Relaxed surfaces of PbZnF6 (R-3)

Miller indices refer to the conventional cell with roughly a = 5.1 Å, c = 14.1 Å. A slab's termination, or an adsorbate's site, needn't be the most stable one. Unless it was free, the lattice is the bulk crystal's, which may come from another functional.

A (01-12) slab (18 F, 3 Pb and 3 Zn atoms), relaxed in r2SCAN+rVV10:
24
Lattice="5.0496 0 0 0 5.6038 0 0 0 25.7023" pbc="T T F"
F 0.713 0.829 7.189
F 4.001 2.827 8.465
F 3.269 5.547 8.541
Pb 5.002 1.045 9.007
Zn 2.534 3.874 9.225
F 1.613 2.2 9.608
F 0.869 4.846 9.636
F 4.314 1.303 10.955
F 3.386 4.125 10.992
F 1.621 0.555 12.263
F 0.857 3.291 12.266
Zn 0 1.58 12.851
Pb 2.525 4.382 12.851
F 3.429 2.606 13.44
F 4.193 5.474 13.437
F 0.736 1.858 14.747
F 1.664 4.64 14.71
F 3.437 0.961 16.095
F 4.181 3.918 16.066
Zn 2.515 4.891 16.477
Pb 0.048 2.115 16.695
F 1.048 0.334 17.237
F 1.78 3.218 17.161
F 4.337 2.331 18.513

A (2-1-16) slab (42 F, 7 Pb and 7 Zn atoms), relaxed in r2SCAN+rVV10:
56
Lattice="7.5433 0 0 -3.3803 8.0665 0 0 0 27.8405" pbc="T T F"
F 0.491 3.47 7.146
F -0.515 6.414 7.251
F 5.326 4.341 8.223
Pb -0.108 4.87 8.429
F 1.971 5.439 8.749
Zn 3.614 4.549 8.932
F 4.171 0.044 9.042
F 2.955 2.75 9.018
F 0.112 3.315 9.888
F 1.346 0.719 10.123
F -0.711 5.946 10.14
Pb 3.376 1.237 10.413
Zn -0.384 1.539 10.518
F 5.293 2.139 10.623
F 4.115 5.021 10.748
F 3.093 7.718 10.787
F 2.723 2.54 11.905
F 1.507 5.427 11.864
F 0.309 7.926 11.954
Zn -0.392 6.067 12.084
Pb 3.368 6.26 12.257
F -1.102 4.238 12.43
F -0.022 1.567 12.468
F -2.208 6.873 12.5
F 3.693 4.68 13.575
F 4.835 2.1 13.667
F 2.654 7.512 13.737
Pb -0.783 2.833 13.92
Zn 2.989 2.833 13.92
F -0.056 6.22 14.103
F 1.143 3.566 14.174
F 2.285 0.986 14.266
F -2.737 6.86 15.34
F -0.463 1.428 15.41
F -1.543 4.099 15.372
Pb -0.77 7.473 15.583
Zn 2.99 7.666 15.757
F 3.255 3.126 15.935
F 2.288 5.806 15.887
F 4.471 0.239 15.977
F 1.863 0.646 17.093
F -0.495 6.015 17.054
F 0.684 3.527 17.218
Zn -1.181 4.127 17.322
Pb 2.602 4.429 17.427
F 4.632 4.947 17.718
F 3.309 7.787 17.7
F 5.866 2.351 17.953
F 3.022 2.916 18.822
F 1.806 5.622 18.798
Zn 2.364 1.117 18.908
F 4.007 0.227 19.092
Pb 6.086 0.796 19.411
F 0.652 1.325 19.617
F 3.113 7.318 20.59
F 5.487 2.196 20.695

A (11-26) slab (42 F, 7 Pb and 7 Zn atoms), relaxed in r2SCAN+rVV10:
56
Lattice="7.5433 0 0 -3.3803 8.0665 0 0 0 28.9214" pbc="T T F"
F 1.846 4.206 7.12
F -0.511 4.392 8.855
F 0.975 1.868 9.049
Pb 1.563 3.784 9.035
F -1.598 7.149 8.951
F 3.673 3.257 9.163
F 2.186 5.761 9.509
Zn 5.376 3.912 9.583
F 3.684 7.896 10.733
F 6.046 2.512 10.764
F 4.943 5.297 10.831
Pb -1.85 7.281 10.914
Zn 1.992 6.965 11.034
F 1.359 3.722 11.145
F 0.117 6.511 11.152
F 2.384 1.068 11.318
F 5.022 0.397 12.365
F 3.87 3.142 12.448
F 2.76 5.836 12.445
Zn 1.962 2.518 12.603
Pb 5.736 2.301 12.821
F 0.166 1.666 12.953
F -2.078 6.967 12.962
F -1.099 4.238 13.145
F 2.705 1.292 14.084
F 1.643 3.8 14.118
F 0.422 6.434 14.15
Zn -1.424 5.725 14.461
Pb 2.348 5.725 14.461
F 5.372 2.093 14.837
F 4.274 5.017 14.772
F 3.053 7.651 14.803
F -1.748 7.213 15.776
F 0.367 1.718 15.968
F -0.769 4.484 15.96
Pb 2.341 1.083 16.1
Zn 6.114 0.866 16.318
F 4.207 0.242 16.473
F 1.936 5.615 16.476
F 3.054 2.988 16.556
F 5.693 2.316 17.603
F 4.579 4.94 17.769
F 3.337 7.729 17.776
Zn 2.704 4.486 17.887
Pb -0.997 4.17 18.007
F -0.247 6.154 18.09
F 2.031 0.872 18.157
F 1.013 3.555 18.189
Zn -0.68 7.539 19.339
F 2.51 5.69 19.412
F 4.404 0.128 19.759
F -0.442 1.516 19.872
Pb 3.133 7.667 19.886
F -1.249 4.302 19.971
F -2.336 7.059 20.067
F 2.85 7.245 21.802

A (01-12) slab (30 F, 5 Pb and 5 Zn atoms), relaxed in r2SCAN+rVV10 with the first 14 atoms held:
40
Lattice="5.0496 0 0 0 5.6038 0 0 0 33.1716" pbc="T T F"
F 3.425 2.604 13.439
F 4.211 5.453 13.426
F 0.786 1.848 14.679
F 1.739 4.641 14.758
F 3.363 1.037 16.011
F 4.149 3.886 15.998
Pb 0 2.107 16.586
Zn 2.525 4.909 16.586
F 0.9 0.329 17.173
F 1.686 3.178 17.16
F 3.311 5.177 18.414
F 4.264 2.366 18.492
F 1.624 1.611 19.733
F 0.839 4.365 19.746
F 0.697 0.836 7.165
F 3.982 2.824 8.458
F 3.255 5.543 8.537
Pb 4.991 1.043 8.985
Zn 2.525 3.872 9.237
F 1.595 2.198 9.6
F 0.852 4.844 9.616
F 4.302 1.298 10.936
F 3.369 4.116 11.001
F 1.623 0.548 12.253
F 0.851 3.3 12.266
Zn 5.039 1.575 12.81
Pb 2.52 4.382 12.869
Pb 2.53 5.436 20.302
Zn 0.011 2.639 20.361
F 4.199 0.914 20.906
F 3.426 3.666 20.919
F 1.681 0.099 22.17
F 0.748 2.917 22.236
F 3.455 2.017 23.572
F 4.197 4.975 23.556
Zn 2.525 0.342 23.935
Pb 0.059 3.171 24.187
F 1.794 4.275 24.634
F 1.067 1.391 24.714
F 4.352 3.378 26.007
